Relaxed structures from a DFT study of the reaction Hf-O-H* + ZnEt2 → Hf-O-ZnEt* + C2H6 (next cycle's ligand exchange; following O-H* + HfCl4 → O-HfCl3* + HCl and then O-HfCl3* + H2O → O-HfCl2(OH)* + HCl and then O-HfCl2(OH)* + H2O → O-HfCl(OH)2* + HCl and then O-HfCl(OH)2* + H2O → O-Hf(OH)3* + HCl; the grafted Hf is bonded to one O and one OH of the surface) on α-cristobalite SiO2(101) with 4.9 single silanols per nm²

They can include metastable forms and reference structures, such as a clean host or a free molecule. Learned potentials proposed many of the starting structures, and made any amorphous part.

A slab (C4H28HfO67Si32Zn), relaxed in r2SCAN+rVV10 with the first 40 atoms held:
133
Lattice="12.8567 0 0 -2.0524 12.6918 0 0 0 27.5" pbc="T T F"
H 7.08 2.814 6
H 3.353 5.987 6
H -0.375 9.16 6
H 8.755 12.333 6
H 1.73 0.184 6.474
H 10.859 3.357 6.474
H 7.132 6.53 6.474
H 3.405 9.703 6.474
O 5.86 1.102 7.332
O 2.133 4.275 7.332
O 11.262 7.448 7.332
O 7.535 10.621 7.332
Si 6.589 2.542 7.355
Si 2.862 5.715 7.355
Si -0.866 8.888 7.355
Si 8.264 12.061 7.355
Si 2.254 0.294 7.843
O 9.266 0.518 7.774
Si 11.383 3.467 7.843
O 5.539 3.691 7.774
Si 7.656 6.64 7.843
O 1.812 6.864 7.774
Si 3.929 9.813 7.843
O 10.942 10.037 7.774
O 0 2.816 7.898
O 9.129 5.989 7.898
O 5.402 9.162 7.898
O 1.675 12.335 7.898
Si 5.232 0.017 8.345
O 2.383 1.84 8.29
Si 1.505 3.19 8.345
O 11.512 5.013 8.29
Si 10.634 6.363 8.345
O 7.785 8.186 8.29
Si 6.907 9.536 8.345
O 4.058 11.358 8.29
O 7.806 2.577 8.414
O 4.078 5.75 8.414
O 0.351 8.923 8.414
O 9.48 12.096 8.414
Si 1.647 8.062 8.85
Si 10.778 11.237 8.85
Si 9.108 1.722 8.853
O 10.409 2.676 8.864
Si 5.378 4.893 8.856
O 6.68 5.849 8.862
O 2.951 9.019 8.865
O -0.774 12.191 8.865
O 5.236 0.668 9.823
O 1.532 3.83 9.823
O 10.698 7.016 9.811
O 6.898 10.144 9.849
O 1.43 7.462 10.331
O 10.555 10.661 10.339
O 8.945 1.161 10.364
O 5.201 4.33 10.36
O 9.217 5.334 11.17
Si 10.008 6.746 11.233
O 1.759 11.683 11.233
Si 4.568 0.421 11.268
O 0.123 2.14 11.251
Si 0.881 3.573 11.271
O 5.439 8.533 11.345
Si 6.287 9.904 11.324
O 8.981 7.947 11.546
O -0.159 4.764 11.607
O 3.566 1.621 11.653
O 5.32 11.146 11.717
Si 9.447 1.396 11.888
Si 5.68 4.545 11.896
Si 1.928 7.66 11.857
Si 11.081 10.838 11.86
O -0.306 10.199 12.015
O 7.162 3.94 12.128
O 3.388 7.017 12.07
O 10.903 0.768 12.158
O 2.073 9.229 12.213
O 9.555 2.96 12.264
Si 8.706 4.331 12.342
O 5.788 6.105 12.288
Si 1.225 10.601 12.327
O -1.647 12.396 12.26
O 5.76 0.437 12.371
Si 12.466 1.101 12.392
O 2.04 3.619 12.393
O 11.145 6.752 12.381
Si 4.903 7.45 12.441
O 7.478 9.89 12.422
Si -0.389 5.895 12.744
Si 8.808 9.025 12.74
Si 3.356 2.765 12.797
O 4.651 3.736 12.844
O 0.876 6.898 12.827
O 10.058 10.045 12.829
Si 5.058 12.351 12.75
O 8.377 0.645 12.851
O 8.943 5.074 13.778
O 1.447 11.235 13.785
O -0.141 1.768 13.856
O 5.103 8.014 13.936
H 9.843 5.022 14.133
H 8.711 7.247 14.094
O 8.644 8.213 14.146
H 0.77 1.738 14.184
O 3 2.128 14.235
O -0.748 5.188 14.167
O 4.71 11.762 14.259
H -0.34 4.336 14.357
H 4.507 8.654 14.396
H 3.687 1.635 14.745
H 6.606 10.214 14.681
H 5.419 11.232 14.7
H 6.402 5.512 14.818
H 8.99 10.752 15.342
Hf 2.647 11.423 15.302
O 4.897 0.703 15.539
O 3.674 9.69 15.475
H 7.974 12.173 15.545
H 5.664 1.276 15.582
C 6.9 10.259 15.74
C 6.247 5.52 15.897
C 8.136 11.147 15.896
Zn 7.096 8.34 16.038
H 5.202 5.796 16.06
H 3.355 9.088 16.154
H 6.371 4.489 16.251
H 6.064 10.631 16.342
H 8.243 6.15 16.439
C 7.21 6.485 16.597
O 1.557 11.069 16.841
H 8.443 11.211 16.942
H 1.081 11.496 17.549
H 7.056 6.441 17.681

A slab (C4H28HfO67Si32Zn), relaxed in r2SCAN+rVV10 with the first 40 atoms held:
133
Lattice="12.8567 0 0 -2.0524 12.6918 0 0 0 27.5" pbc="T T F"
H 7.08 2.814 6
H 3.353 5.987 6
H -0.375 9.16 6
H 8.755 12.333 6
H 1.73 0.184 6.474
H 10.859 3.357 6.474
H 7.132 6.53 6.474
H 3.405 9.703 6.474
O 5.86 1.102 7.332
O 2.133 4.275 7.332
O 11.262 7.448 7.332
O 7.535 10.621 7.332
Si 6.589 2.542 7.355
Si 2.862 5.715 7.355
Si -0.866 8.888 7.355
Si 8.264 12.061 7.355
Si 2.254 0.294 7.843
O 9.266 0.518 7.774
Si 11.383 3.467 7.843
O 5.539 3.691 7.774
Si 7.656 6.64 7.843
O 1.812 6.864 7.774
Si 3.929 9.813 7.843
O 10.942 10.037 7.774
O 0 2.816 7.898
O 9.129 5.989 7.898
O 5.402 9.162 7.898
O 1.675 12.335 7.898
Si 5.232 0.017 8.345
O 2.383 1.84 8.29
Si 1.505 3.19 8.345
O 11.512 5.013 8.29
Si 10.634 6.363 8.345
O 7.785 8.186 8.29
Si 6.907 9.536 8.345
O 4.058 11.358 8.29
O 7.806 2.577 8.414
O 4.078 5.75 8.414
O 0.351 8.923 8.414
O 9.48 12.096 8.414
Si 1.647 8.062 8.848
Si 9.109 1.722 8.852
O 10.409 2.677 8.864
Si 5.377 4.894 8.856
O 6.681 5.848 8.862
O 2.95 9.018 8.865
Si 10.78 11.237 8.851
O -0.774 12.193 8.864
O 5.236 0.654 9.829
O 1.538 3.826 9.826
O 10.668 7.016 9.818
O 6.916 10.162 9.834
O 1.42 7.451 10.323
O 10.578 10.659 10.344
O 8.945 1.159 10.361
O 5.194 4.34 10.363
O 0.114 2.143 11.247
O 9.225 5.33 11.207
Si 4.569 0.414 11.278
Si 0.884 3.569 11.273
Si 10.007 6.748 11.258
O 5.458 8.514 11.275
Si 6.282 9.902 11.293
O 1.746 11.685 11.263
O -0.151 4.763 11.608
O 8.978 7.938 11.613
O 3.579 1.626 11.651
O 5.293 11.134 11.661
Si 1.932 7.647 11.844
Si 9.443 1.385 11.887
Si 5.677 4.552 11.897
Si 11.089 10.848 11.87
O 3.397 7.01 12.038
O 7.153 3.932 12.119
O -0.304 10.203 12.066
O 10.902 0.759 12.156
O 2.08 9.216 12.194
O 9.54 2.945 12.277
O 5.793 6.111 12.302
O -1.635 12.409 12.258
O 5.761 0.424 12.382
Si 12.462 1.104 12.389
O 2.036 3.6 12.404
Si 8.695 4.319 12.362
O 11.164 6.757 12.384
Si 4.909 7.463 12.396
O 7.458 9.906 12.399
Si 1.237 10.587 12.353
Si -0.377 5.891 12.749
Si 5.059 12.319 12.722
O 8.375 0.612 12.835
Si 3.364 2.761 12.801
O 4.646 3.748 12.847
O 0.895 6.887 12.829
Si 8.79 9.063 12.762
O 10.04 10.081 12.832
O 8.892 5.037 13.813
O 1.512 11.173 13.821
O -0.153 1.773 13.854
O 5.109 8.103 13.858
H 0.753 1.729 14.193
O 3.031 2.109 14.239
H 9.794 5.035 14.165
O -0.732 5.184 14.172
H 8.519 7.386 14.225
O 8.606 8.349 14.216
O 4.728 11.674 14.212
H -0.335 4.326 14.354
H 4.494 8.674 14.369
H 5.425 11.128 14.624
H 7.386 11.32 14.556
H 3.721 1.614 14.737
Hf 2.692 11.373 15.356
O 4.956 0.65 15.549
H 5.741 1.201 15.561
O 3.836 9.726 15.604
H 9.546 10.578 15.628
C 7.396 11.01 15.608
H 6.892 6.616 15.928
Zn 6.933 9.124 15.896
H 9.164 12.258 15.992
C 8.828 11.226 16.136
H 6.727 11.698 16.142
H 4.48 7.083 16.317
H 3.644 9.114 16.322
C 6.611 7.371 16.672
O 1.57 11.035 16.864
C 5.185 7.089 17.153
H 8.898 11.006 17.205
H 7.309 7.238 17.507
H 5.092 6.113 17.641
H 1.002 11.35 17.562
H 4.843 7.834 17.88

A slab (C4H28HfO67Si32Zn), relaxed in r2SCAN+rVV10 with the first 40 atoms held:
133
Lattice="12.8567 0 0 -2.0524 12.6918 0 0 0 27.5" pbc="T T F"
H 7.08 2.814 6
H 3.353 5.987 6
H -0.375 9.16 6
H 8.755 12.333 6
H 1.73 0.184 6.474
H 10.859 3.357 6.474
H 7.132 6.53 6.474
H 3.405 9.703 6.474
O 5.86 1.102 7.332
O 2.133 4.275 7.332
O 11.262 7.448 7.332
O 7.535 10.621 7.332
Si 6.589 2.542 7.355
Si 2.862 5.715 7.355
Si -0.866 8.888 7.355
Si 8.264 12.061 7.355
Si 2.254 0.294 7.843
O 9.266 0.518 7.774
Si 11.383 3.467 7.843
O 5.539 3.691 7.774
Si 7.656 6.64 7.843
O 1.812 6.864 7.774
Si 3.929 9.813 7.843
O 10.942 10.037 7.774
O 0 2.816 7.898
O 9.129 5.989 7.898
O 5.402 9.162 7.898
O 1.675 12.335 7.898
Si 5.232 0.017 8.345
O 2.383 1.84 8.29
Si 1.505 3.19 8.345
O 11.512 5.013 8.29
Si 10.634 6.363 8.345
O 7.785 8.186 8.29
Si 6.907 9.536 8.345
O 4.058 11.358 8.29
O 7.806 2.577 8.414
O 4.078 5.75 8.414
O 0.351 8.923 8.414
O 9.48 12.096 8.414
Si 9.106 1.72 8.849
Si 1.648 8.063 8.847
Si 10.779 11.239 8.85
O 10.408 2.673 8.865
Si 5.378 4.894 8.854
O 6.681 5.848 8.863
O 2.952 9.019 8.865
O -0.773 12.191 8.864
O 5.25 0.655 9.83
O 1.55 3.824 9.825
O 10.639 7.001 9.829
O 6.942 10.153 9.836
O 8.917 1.133 10.345
O 1.432 7.466 10.329
O 10.57 10.674 10.346
O 5.191 4.332 10.355
O 0.114 2.122 11.205
O 1.789 11.642 11.222
Si 4.59 0.385 11.275
Si 0.888 3.545 11.266
O 9.237 5.331 11.282
Si 10.016 6.751 11.296
O 5.519 8.47 11.277
Si 6.316 9.873 11.292
O -0.154 4.728 11.605
O 5.289 11.081 11.641
O 3.587 1.576 11.672
O 9.002 7.95 11.673
Si 9.441 1.343 11.863
Si 5.69 4.518 11.887
Si 1.948 7.632 11.851
Si 11.099 10.859 11.865
O 3.426 7.015 12.027
O -0.296 10.201 12.028
O 10.905 0.71 12.08
O 7.159 3.88 12.088
O 2.075 9.197 12.245
Si 12.449 1.096 12.35
O 9.546 2.9 12.252
O 5.812 6.072 12.31
Si 1.24 10.58 12.326
O -1.611 12.418 12.268
O 5.78 0.38 12.387
O 2.037 3.551 12.402
Si 8.695 4.27 12.386
O 11.207 6.755 12.387
Si 4.942 7.431 12.392
O 7.467 9.913 12.423
Si 5.075 12.262 12.705
O 8.393 0.552 12.828
Si 3.372 2.73 12.804
O 4.652 3.721 12.832
Si -0.357 5.858 12.753
O 0.94 6.822 12.814
Si 8.814 9.09 12.817
O 10.07 10.103 12.846
O -0.232 1.816 13.801
O 1.473 11.244 13.775
O 8.828 4.888 13.878
O 5.147 8.081 13.857
O -0.696 5.137 14.17
H 9.718 5.065 14.207
O 4.753 11.562 14.187
H 0.589 1.642 14.278
O 3.08 2.102 14.26
H -0.397 4.227 14.278
O 8.696 8.477 14.305
H 4.471 8.554 14.383
H 5.266 10.77 14.406
H 7.979 7.861 14.478
H 3.804 1.646 14.739
H 0.942 8.604 14.808
H 10.578 11.966 15.018
H -0.552 7.77 15.107
Hf 2.667 11.403 15.297
O 5.077 0.647 15.515
H 5.862 1.192 15.575
C 0.154 8.475 15.56
O 3.639 9.665 15.566
Zn -0.745 10.172 15.816
H 1.674 0.647 16.044
C -1.875 11.736 16.011
H 3.261 9.031 16.186
C 0.805 0.303 16.614
H 1.323 6.939 16.604
H 10.109 11.44 16.604
H 0.102 1.143 16.662
C 0.755 7.85 16.823
O 1.427 11.221 16.785
H 1.421 8.544 17.347
H 1.029 11.905 17.328
H -0.019 7.575 17.544
H 1.142 0.137 17.644

A slab (C4H28HfO67Si32Zn), relaxed in r2SCAN+rVV10 with the first 40 atoms held:
133
Lattice="12.8567 0 0 -2.0524 12.6918 0 0 0 27.5" pbc="T T F"
H 7.08 2.814 6
H 3.353 5.987 6
H -0.375 9.16 6
H 8.755 12.333 6
H 1.73 0.184 6.474
H 10.859 3.357 6.474
H 7.132 6.53 6.474
H 3.405 9.703 6.474
O 5.86 1.102 7.332
O 2.133 4.275 7.332
O 11.262 7.448 7.332
O 7.535 10.621 7.332
Si 6.589 2.542 7.355
Si 2.862 5.715 7.355
Si -0.866 8.888 7.355
Si 8.264 12.061 7.355
Si 2.254 0.294 7.843
O 9.266 0.518 7.774
Si 11.383 3.467 7.843
O 5.539 3.691 7.774
Si 7.656 6.64 7.843
O 1.812 6.864 7.774
Si 3.929 9.813 7.843
O 10.942 10.037 7.774
O 0 2.816 7.898
O 9.129 5.989 7.898
O 5.402 9.162 7.898
O 1.675 12.335 7.898
Si 5.232 0.017 8.345
O 2.383 1.84 8.29
Si 1.505 3.19 8.345
O 11.512 5.013 8.29
Si 10.634 6.363 8.345
O 7.785 8.186 8.29
Si 6.907 9.536 8.345
O 4.058 11.358 8.29
O 7.806 2.577 8.414
O 4.078 5.75 8.414
O 0.351 8.923 8.414
O 9.48 12.096 8.414
Si 9.103 1.721 8.844
Si 1.649 8.062 8.848
O 10.408 2.671 8.866
Si 5.378 4.893 8.853
O 6.679 5.849 8.862
O 2.951 9.02 8.865
Si 10.781 11.24 8.853
O -0.772 12.192 8.864
O 5.245 0.653 9.831
O 1.564 3.824 9.824
O 10.641 7.004 9.828
O 6.933 10.15 9.839
O 8.884 1.133 10.333
O 5.197 4.317 10.348
O 1.443 7.455 10.327
O 10.589 10.691 10.36
O 0.123 2.139 11.208
Si 4.598 0.406 11.286
Si 0.911 3.556 11.271
O 9.233 5.337 11.275
Si 10.018 6.752 11.295
O 5.498 8.498 11.31
Si 6.313 9.89 11.301
O 1.802 11.661 11.271
O -0.133 4.742 11.594
O 3.594 1.596 11.679
O 9.011 7.958 11.675
O 5.3 11.109 11.652
Si 9.448 1.345 11.833
Si 1.958 7.627 11.85
Si 5.707 4.511 11.874
Si -1.748 10.878 11.883
O 10.906 0.681 11.984
O 3.433 7.006 12.044
O 7.174 3.865 12.075
O -0.282 10.232 12.067
O 9.578 2.901 12.216
O 2.088 9.194 12.226
Si 12.428 1.112 12.329
O 5.839 6.072 12.268
O -1.627 12.433 12.316
O 5.799 0.422 12.387
O 2.055 3.569 12.408
Si 8.709 4.26 12.371
O 11.205 6.743 12.389
Si 4.954 7.416 12.4
O 7.475 9.925 12.421
Si 1.265 10.578 12.356
Si 5.089 12.3 12.707
O 8.418 0.574 12.831
Si 3.387 2.745 12.821
O 4.669 3.737 12.833
Si -0.349 5.857 12.752
O 0.934 6.842 12.817
Si 8.819 9.097 12.816
O 10.081 10.103 12.855
O -0.306 1.904 13.745
O 1.53 11.172 13.83
O 8.843 4.86 13.871
O 5.184 7.99 13.894
H -0.369 4.202 14.239
O -0.665 5.118 14.164
H 9.731 5.05 14.197
O 4.765 11.634 14.199
O 3.126 2.123 14.28
O 8.689 8.49 14.307
H 4.578 8.571 14.387
H -0.028 1.396 14.517
H 7.944 7.908 14.483
H -0.76 8.187 14.46
H 5.313 10.892 14.488
H 9.438 11.876 14.743
H 3.844 1.672 14.764
H 1.657 8.418 15.078
H 1.013 0.042 15.177
Hf 2.715 11.396 15.356
C -0.481 8.439 15.489
O 5.077 0.634 15.623
H 5.871 1.168 15.674
H 1.053 6.89 15.688
O 3.867 9.779 15.668
Zn -0.868 10.318 15.714
C 9.752 12.199 15.739
C 0.945 7.975 15.782
H 11.396 0.512 15.902
C -1.58 12.118 15.91
H -1.19 7.887 16.118
H 3.575 9.13 16.316
H 9.245 11.541 16.449
H 1.261 8.257 16.79
O 1.446 11.101 16.802
H -1.298 12.52 16.89
H 1.072 11.687 17.46

A slab (C2H22HfO67Si32Zn), relaxed in r2SCAN+rVV10 with the first 40 atoms held:
125
Lattice="12.8567 0 0 -2.0524 12.6918 0 0 0 27.5" pbc="T T F"
H 7.08 2.814 6
H 3.353 5.987 6
H -0.375 9.16 6
H 8.755 12.333 6
H 1.73 0.184 6.474
H 10.859 3.357 6.474
H 7.132 6.53 6.474
H 3.405 9.703 6.474
O 5.86 1.102 7.332
O 2.133 4.275 7.332
O 11.262 7.448 7.332
O 7.535 10.621 7.332
Si 6.589 2.542 7.355
Si 2.862 5.715 7.355
Si -0.866 8.888 7.355
Si 8.264 12.061 7.355
Si 2.254 0.294 7.843
O 9.266 0.518 7.774
Si 11.383 3.467 7.843
O 5.539 3.691 7.774
Si 7.656 6.64 7.843
O 1.812 6.864 7.774
Si 3.929 9.813 7.843
O 10.942 10.037 7.774
O 0 2.816 7.898
O 9.129 5.989 7.898
O 5.402 9.162 7.898
O 1.675 12.335 7.898
Si 5.232 0.017 8.345
O 2.383 1.84 8.29
Si 1.505 3.19 8.345
O 11.512 5.013 8.29
Si 10.634 6.363 8.345
O 7.785 8.186 8.29
Si 6.907 9.536 8.345
O 4.058 11.358 8.29
O 7.806 2.577 8.414
O 4.078 5.75 8.414
O 0.351 8.923 8.414
O 9.48 12.096 8.414
Si 9.109 1.721 8.848
Si 1.649 8.062 8.849
O 10.408 2.678 8.864
Si 5.377 4.892 8.855
O 6.679 5.848 8.863
O 2.951 9.02 8.865
Si 10.779 11.238 8.85
O -0.774 12.192 8.864
O 5.243 0.666 9.825
O 1.553 3.838 9.818
O 10.638 7.011 9.825
O 6.913 10.162 9.833
O 8.95 1.133 10.346
O 1.444 7.452 10.329
O 10.576 10.667 10.347
O 5.19 4.321 10.353
O 0.121 2.164 11.227
Si 4.587 0.432 11.277
Si 0.893 3.588 11.262
O 9.194 5.386 11.28
Si 9.997 6.79 11.288
O 5.474 8.535 11.329
Si 6.289 9.929 11.298
O 1.78 11.693 11.26
O -0.138 4.786 11.586
O 5.286 11.156 11.649
O 3.581 1.63 11.655
O 9.003 8.009 11.651
Si 9.466 1.388 11.861
Si 5.69 4.528 11.882
Si 1.952 7.654 11.852
Si -1.748 10.869 11.863
O -0.286 10.213 12.041
O 10.924 0.76 12.133
O 7.156 3.887 12.095
O 3.42 7.024 12.068
O 9.571 2.955 12.202
O 2.097 9.224 12.194
O -1.6 12.433 12.236
O 5.82 6.092 12.261
Si 1.254 10.597 12.339
O 5.784 0.463 12.378
Si 12.48 1.12 12.367
O 2.04 3.61 12.398
Si 8.688 4.301 12.377
O 11.184 6.778 12.386
Si 4.944 7.441 12.414
O 7.465 9.981 12.401
Si -0.364 5.9 12.742
Si 5.078 12.347 12.709
O 8.402 0.629 12.827
Si 3.365 2.768 12.802
O 4.65 3.752 12.847
O 0.909 6.898 12.834
Si 8.797 9.14 12.798
O 10.076 10.127 12.859
O -0.142 1.791 13.834
O 1.499 11.182 13.811
O 8.832 4.892 13.878
O 5.19 7.996 13.911
H 0.768 1.767 14.167
O 3.023 2.123 14.239
H 9.723 5.084 14.196
O -0.69 5.163 14.155
O 4.762 11.705 14.205
H -0.377 4.258 14.262
O 8.611 8.514 14.276
H 7.798 8.023 14.436
H 4.61 8.619 14.396
H 5.29 10.952 14.504
H 3.711 1.635 14.751
H -1.097 8.097 14.783
Hf 2.667 11.408 15.358
H 5.724 1.232 15.544
O 4.934 0.689 15.57
O 3.868 9.776 15.571
H 10.503 7.289 15.7
C 11.418 7.878 15.798
H 10.398 9.771 16.081
H -0.684 7.245 16.268
H 3.662 9.17 16.287
C 11.157 9.167 16.585
Zn -0.104 10.187 16.735
O 1.472 11.005 16.774
H 10.775 8.948 17.586

A slab (C2H22HfO67Si32Zn), relaxed in r2SCAN+rVV10 with the first 40 atoms held:
125
Lattice="12.8567 0 0 -2.0524 12.6918 0 0 0 27.5" pbc="T T F"
H 7.08 2.814 6
H 3.353 5.987 6
H -0.375 9.16 6
H 8.755 12.333 6
H 1.73 0.184 6.474
H 10.859 3.357 6.474
H 7.132 6.53 6.474
H 3.405 9.703 6.474
O 5.86 1.102 7.332
O 2.133 4.275 7.332
O 11.262 7.448 7.332
O 7.535 10.621 7.332
Si 6.589 2.542 7.355
Si 2.862 5.715 7.355
Si -0.866 8.888 7.355
Si 8.264 12.061 7.355
Si 2.254 0.294 7.843
O 9.266 0.518 7.774
Si 11.383 3.467 7.843
O 5.539 3.691 7.774
Si 7.656 6.64 7.843
O 1.812 6.864 7.774
Si 3.929 9.813 7.843
O 10.942 10.037 7.774
O 0 2.816 7.898
O 9.129 5.989 7.898
O 5.402 9.162 7.898
O 1.675 12.335 7.898
Si 5.232 0.017 8.345
O 2.383 1.84 8.29
Si 1.505 3.19 8.345
O 11.512 5.013 8.29
Si 10.634 6.363 8.345
O 7.785 8.186 8.29
Si 6.907 9.536 8.345
O 4.058 11.358 8.29
O 7.806 2.577 8.414
O 4.078 5.75 8.414
O 0.351 8.923 8.414
O 9.48 12.096 8.414
Si 9.109 1.721 8.847
Si 1.648 8.062 8.85
Si 10.78 11.238 8.85
O 10.408 2.677 8.864
Si 5.377 4.893 8.855
O 6.68 5.848 8.863
O 2.951 9.02 8.865
O -0.774 12.193 8.864
O 5.243 0.663 9.825
O 1.547 3.834 9.822
O 10.644 7.019 9.82
O 6.923 10.149 9.838
O 8.944 1.139 10.348
O 1.442 7.458 10.332
O 10.571 10.668 10.344
O 5.188 4.321 10.355
O 0.112 2.163 11.233
O 9.192 5.378 11.241
Si 4.583 0.421 11.275
Si 0.889 3.585 11.267
Si 9.991 6.788 11.276
O 5.461 8.528 11.326
Si 6.291 9.913 11.299
O 1.776 11.685 11.258
O -0.141 4.781 11.6
O 8.99 8 11.641
O 5.295 11.153 11.63
O 3.581 1.622 11.652
Si 9.455 1.391 11.864
Si 5.684 4.529 11.884
Si 1.941 7.659 11.858
Si -1.757 10.868 11.861
O -0.295 10.215 12.033
O 10.911 0.763 12.139
O 7.153 3.895 12.103
O 3.406 7.022 12.075
O 9.559 2.958 12.215
O 2.088 9.228 12.208
O -1.612 12.434 12.236
O 5.805 6.091 12.27
Si 1.241 10.599 12.347
O 5.782 0.451 12.376
Si 12.469 1.118 12.371
O 2.041 3.602 12.401
Si 8.689 4.316 12.359
O 11.167 6.77 12.382
Si 4.93 7.442 12.42
O 7.45 9.952 12.421
Si -0.376 5.904 12.747
Si 5.076 12.332 12.697
O 8.388 0.631 12.83
Si 3.364 2.758 12.799
O 0.895 6.901 12.833
Si 8.797 9.123 12.802
O 10.059 10.128 12.845
O 4.654 3.739 12.851
O -0.157 1.791 13.839
O 8.844 4.952 13.841
O 1.48 11.202 13.813
O 5.177 8.001 13.912
H 0.748 1.749 14.182
O 3.036 2.109 14.241
H 9.736 5.144 14.156
O -0.712 5.181 14.166
O 4.761 11.666 14.185
H -0.401 4.277 14.286
O 8.656 8.482 14.277
H 7.875 7.946 14.444
H 4.593 8.61 14.414
H 5.272 10.892 14.464
H 3.714 1.569 14.709
H 9.285 2.184 14.938
Hf 2.677 11.409 15.34
O 4.977 0.64 15.529
O 3.873 9.766 15.571
H 7.574 3.887 15.71
Zn 6.316 1.777 15.831
C 9.141 2.419 15.993
C 7.736 2.963 16.269
H 9.902 3.157 16.265
H 3.654 9.18 16.301
H 9.352 1.511 16.56
O 1.61 10.999 16.893
H 7.622 3.212 17.329
H 1.062 11.458 17.526

A slab (C2H22HfO67Si32Zn), relaxed in r2SCAN+rVV10 with the first 40 atoms held:
125
Lattice="12.8567 0 0 -2.0524 12.6918 0 0 0 27.5" pbc="T T F"
H 7.08 2.814 6
H 3.353 5.987 6
H -0.375 9.16 6
H 8.755 12.333 6
H 1.73 0.184 6.474
H 10.859 3.357 6.474
H 7.132 6.53 6.474
H 3.405 9.703 6.474
O 5.86 1.102 7.332
O 2.133 4.275 7.332
O 11.262 7.448 7.332
O 7.535 10.621 7.332
Si 6.589 2.542 7.355
Si 2.862 5.715 7.355
Si -0.866 8.888 7.355
Si 8.264 12.061 7.355
Si 2.254 0.294 7.843
O 9.266 0.518 7.774
Si 11.383 3.467 7.843
O 5.539 3.691 7.774
Si 7.656 6.64 7.843
O 1.812 6.864 7.774
Si 3.929 9.813 7.843
O 10.942 10.037 7.774
O 0 2.816 7.898
O 9.129 5.989 7.898
O 5.402 9.162 7.898
O 1.675 12.335 7.898
Si 5.232 0.017 8.345
O 2.383 1.84 8.29
Si 1.505 3.19 8.345
O 11.512 5.013 8.29
Si 10.634 6.363 8.345
O 7.785 8.186 8.29
Si 6.907 9.536 8.345
O 4.058 11.358 8.29
O 7.806 2.577 8.414
O 4.078 5.75 8.414
O 0.351 8.923 8.414
O 9.48 12.096 8.414
Si 9.109 1.721 8.848
Si 1.649 8.062 8.849
O 10.408 2.678 8.863
Si 5.377 4.892 8.854
O 6.679 5.848 8.863
O 2.951 9.02 8.865
Si 10.779 11.238 8.85
O -0.774 12.191 8.864
O 5.244 0.667 9.824
O 1.552 3.838 9.818
O 10.638 7.01 9.825
O 6.913 10.164 9.832
O 8.952 1.133 10.347
O 1.447 7.451 10.33
O 10.572 10.666 10.346
O 5.188 4.32 10.352
O 0.116 2.167 11.228
Si 4.585 0.432 11.276
Si 0.891 3.589 11.262
O 9.193 5.387 11.283
Si 9.997 6.79 11.289
O 5.476 8.534 11.323
Si 6.288 9.929 11.296
O 1.775 11.695 11.253
O -0.137 4.79 11.587
O 5.283 11.154 11.648
O 3.581 1.631 11.653
O 9.004 8.011 11.651
Si 9.464 1.388 11.862
Si 5.688 4.527 11.881
Si 1.954 7.657 11.852
Si -1.75 10.869 11.861
O -0.289 10.212 12.037
O 10.922 0.761 12.139
O 7.154 3.885 12.092
O 3.421 7.028 12.075
O 9.568 2.955 12.204
O 2.096 9.229 12.19
O -1.601 12.434 12.231
O 5.819 6.091 12.259
Si 1.251 10.599 12.332
O 5.779 0.459 12.38
Si 12.479 1.12 12.368
O 2.039 3.611 12.398
Si 8.686 4.301 12.378
O 11.183 6.779 12.388
Si 4.948 7.442 12.413
O 7.464 9.982 12.4
Si -0.363 5.903 12.743
Si 5.075 12.345 12.709
O 8.398 0.628 12.826
Si 3.363 2.768 12.8
O 4.649 3.751 12.847
O 0.909 6.904 12.834
Si 8.795 9.142 12.798
O 10.074 10.129 12.859
O -0.137 1.789 13.835
O 1.493 11.187 13.804
O 8.823 4.891 13.88
O 5.204 8.003 13.905
H 0.775 1.766 14.164
O 3.019 2.121 14.237
H 9.71 5.097 14.2
O -0.684 5.168 14.158
O 4.76 11.699 14.204
H -0.376 4.26 14.263
O 8.607 8.515 14.276
H 7.782 8.044 14.437
H 4.617 8.619 14.395
H 5.286 10.942 14.497
H 3.705 1.629 14.747
H -1.216 8.072 14.827
Hf 2.662 11.398 15.351
O 3.857 9.757 15.549
O 4.925 0.678 15.569
H 5.712 1.226 15.56
H 10.449 7.258 15.82
C 11.368 7.849 15.86
H 10.372 9.743 16.213
H -0.705 7.214 16.277
H 3.642 9.146 16.259
C 11.156 9.133 16.669
Zn -0.1 10.153 16.762
O 1.47 10.982 16.766
H 10.827 8.906 17.687
